Relaxed surfaces of In3Pd11Co2S2 (I4/mmm)

Miller indices refer to the conventional cell with roughly a = 4.0 Å, c = 35.1 Å. A slab's termination, or an adsorbate's site, needn't be the most stable one. Unless it was free, the lattice is the bulk crystal's, which may come from another functional.

A (001) slab (4 Co, 6 In, 22 Pd and 4 S atoms, net moment 0.8 μB), relaxed in r2SCAN with the first 24 atoms held:
36
Lattice="3.9485 0 0 0 3.9485 0 0 0 48.0104" pbc="T T F"
In 0 0 13.04
Pd 1.974 1.974 12.991
Pd 1.974 0 15.045
Pd 0 1.974 15.045
In 0 0 17.087
Pd 1.974 1.974 17.087
Pd 1.974 0 19.13
Pd 0 1.974 19.13
In 0 0 21.135
Pd 1.974 1.974 21.184
Pd 1.974 0 23.212
Pd 0 1.974 23.212
S 1.974 1.974 24.799
Co 1.974 0 25.902
Co 0 1.974 25.902
S 0 0 27.005
Pd 1.974 0 28.592
Pd 0 1.974 28.592
Pd 0 0 30.62
In 1.974 1.974 30.669
Pd 1.974 0 32.673
Pd 0 1.974 32.673
Pd 0 0 34.716
In 1.974 1.974 34.716
S 0 0 7.193
Co 1.974 0 8.239
Co 0 1.974 8.239
S 1.974 1.974 9.436
Pd 1.974 0 10.959
Pd 0 1.974 10.959
Pd 1.974 0 36.754
Pd 0 1.974 36.754
Pd 0 0 38.789
In 1.974 1.974 38.792
Pd 1.974 0 40.76
Pd 0 1.974 40.76
